Relaxed structures: amorphous Zn38Sn33In29 oxide

A learned potential made each cell by melting and quenching, and DFT then relaxed it at 0 K.

A cell of the glass, with its volume free (In12O62Sn14Zn16), relaxed in r2SCAN+rVV10:
104
Lattice="10.8603 0 0 0 10.8603 0 0 0 10.8603" pbc="T T T"
Sn 3.965 4.165 0.092
O 5.053 10.413 0.145
O 10.36 2.193 0.237
Zn 8.945 9.655 0.182
In 6.553 1.375 0.31
Sn 8.95 3.934 0.396
O 10.723 4.924 0.444
O 4.56 2.273 0.613
O 2.037 3.183 0.789
O 4.456 7.91 0.809
O 2.192 0.346 0.912
In 6.379 6.599 1.042
Sn 10.243 6.713 1.277
O 8.368 5.701 1.416
O 0.929 8.558 1.41
O 3.329 5.25 1.62
In 2.646 7.273 1.657
Sn 0.941 1.608 1.793
O 7.951 2.836 1.764
O 9.169 10.201 2.026
O 6.53 0.476 2.248
In 5.011 9.694 2.168
Zn 8.45 1.036 2.497
Zn 4.26 1.942 2.525
O 6.535 8.299 2.604
O 0.026 3.226 2.701
Sn 1.798 4.29 2.662
O 0.876 6.102 2.663
O 5.833 5.655 2.842
Zn -0.001 9.497 2.882
Zn 7.204 4.17 3.002
O 9.721 7.704 3.002
O 2.495 2.418 3.207
O 0.714 0.342 3.425
O 3.729 7.921 3.376
Zn 8.203 8.974 3.386
O 4.208 0.239 3.491
O 5.661 2.874 3.609
Zn 4.643 4.396 4.029
Sn 5.591 7.253 4.144
O 2.9 5.115 4.216
Zn 9.763 3.17 4.254
O 8.605 4.766 4.261
Zn 2.467 0.586 4.404
O 8.363 1.487 4.406
In 6.188 0.981 4.474
In 10.448 6.433 4.511
Zn 2.689 7.147 5.047
O 7.44 7.322 4.991
O 9.219 9.595 5.022
O 6.291 9.815 5.111
O 0.37 4.651 5.323
O 5.693 5.333 5.4
O 0.905 7.917 5.356
Sn 9.574 0.539 5.801
O 10.527 2.321 5.844
Zn 2.199 4.266 5.841
O 4.505 7.699 5.821
Sn 7.67 5.527 5.923
O 2.944 10.533 6.062
Zn 7.638 8.899 6.159
Zn 4.636 9.672 6.204
O 2.711 2.51 6.275
O 5.574 1.205 6.504
O 9.526 6.244 6.504
Zn 1.591 9.373 6.628
O 2.713 5.881 6.797
O 0.244 10.746 6.945
O 8.218 3.859 6.987
Zn 10.283 8.079 6.959
Sn 10.218 4.126 7.053
Zn 1.27 1.494 7.223
In 4.8 6.065 7.217
O 8.48 0.848 7.456
Sn 4.22 2.222 7.556
O 6.85 6.167 7.731
O 8.641 8.692 7.768
O 5.07 3.979 7.885
O 5.469 9.387 8.043
In 6.704 0.148 8.145
O 1.025 8.152 8.184
O 10.773 2.608 8.392
O 0.433 5.156 8.409
Sn 2.05 6.358 8.641
O 2.616 1.733 8.838
In 6.932 4.166 8.792
O 3.994 7.034 8.884
O 5.223 1.351 9.148
In 8.254 7.146 9.082
In 9.514 1.151 9.314
O 2.792 4.544 9.42
O 8.606 5.136 9.586
O 2.904 9.635 9.645
Sn 4.819 8.624 9.795
In 0.92 3.635 9.922
O 7.841 2.651 9.957
O 7.783 0.009 10.068
O 10.62 10.421 10.104
Sn 1.016 8.937 10.181
Sn 3.48 0.659 10.3
O 6.715 7.891 10.291
O 1.671 7.01 10.515
O 9.724 7.882 10.569
O 5.8 4.861 10.676

A cell of the glass, with its volume free (In12O60Sn13Zn16), relaxed in r2SCAN+rVV10:
101
Lattice="10.7543 0 0 0 10.7543 0 0 0 10.7543" pbc="T T T"
O 1.584 10.312 0.022
O 0.021 7.939 0.057
Zn 0.367 3.304 0.185
O 7.192 3.896 0.159
O 4.543 10.228 0.162
Zn 7.469 10.615 0.241
O 5.353 6.102 0.443
In 3.234 1.026 0.608
O 6.907 8.8 0.817
O 2.452 7.969 0.891
O 4.79 2.476 1.225
Zn 8.391 2.823 1.338
O 2.18 5.11 1.253
In 10.699 6.017 1.335
O 8.447 6.117 1.396
Sn 0.876 9.053 1.573
O 7.591 1.096 1.777
O 10.164 3.192 1.792
Sn 6.531 5.216 1.752
Zn 5.229 9.399 1.783
Zn 3.279 6.58 2.111
O 10.663 10.696 2.173
O 2.253 1.697 2.352
In 8.196 8.012 2.44
In 3.292 3.539 2.665
O 10.43 7.865 2.657
O 4.706 5.112 2.846
O 4.649 7.853 2.776
O 7.428 3.844 2.946
Zn 8.953 0.334 2.998
In 5.993 1.803 3.043
O 2.156 9.643 3.098
O 10.291 5.414 3.398
O 6.962 6.523 3.387
O 5.01 10.42 3.604
Sn 1.286 0.583 3.675
O 7.943 9.621 3.701
In 10.619 3.387 3.776
O 2.436 7 3.908
O 4.553 2.666 4.187
O 1.831 3.702 4.206
Sn 3.618 8.779 4.221
O 10.28 1.371 4.291
Sn 8.394 5.366 4.308
In 0.45 7.09 4.523
In 5.265 6.145 4.606
O 7.173 1.494 4.867
O 9.081 7.126 5.016
In 6.46 10.104 5.242
O 9.165 3.777 5.292
O 2.386 0.58 5.361
O 5.317 8.187 5.439
O 6.856 4.967 5.65
Zn 4.106 1.594 5.705
O 0.077 9.731 5.666
Zn 9.451 0.478 5.804
In 2.278 4.64 5.955
O 2.738 8.6 6.047
Sn 7.469 3.002 6.199
O 3.997 5.799 6.246
O 0.751 5.974 6.252
Zn 9.333 8.521 6.321
O 8.096 9.969 6.598
O 5.144 0.271 6.745
O 3.41 3.088 6.805
Sn 1.693 10.122 6.872
O 8.812 1.757 7.164
In 4.359 7.737 7.313
Zn 4.986 4.662 7.574
Zn 7.799 6.241 7.643
O 6.292 3.232 7.794
O 9.557 7.326 7.807
O 1.222 1.108 7.945
O 0.969 3.889 7.888
O 5.933 6.369 8.049
Zn 9.951 2.964 8.136
O 9.004 4.707 8.068
Zn 7.965 0.277 8.23
Sn 0.077 5.766 8.168
O 3.181 9.646 8.349
O 6.043 8.971 8.541
O 0.618 9.347 8.49
Sn 2.535 2.737 8.553
Sn 4.959 10.607 8.779
O 1.739 6.543 8.942
O 4.028 1.538 9.255
O 3.939 4.166 9.278
O 6.632 0.881 9.517
O 3.971 7.418 9.453
Zn 9.335 8.271 9.545
Sn 0.167 0.384 9.586
O 7.906 6.941 9.681
Sn 2.105 8.395 9.683
O 9.067 10.204 9.746
O 9.885 2.055 9.871
In 5.665 2.845 9.89
Sn 6.02 7.488 9.923
Zn 8.488 5.129 10.104
O 10.462 5.059 10.237
Zn 3.163 5.633 10.272
O 1.827 2.29 10.367
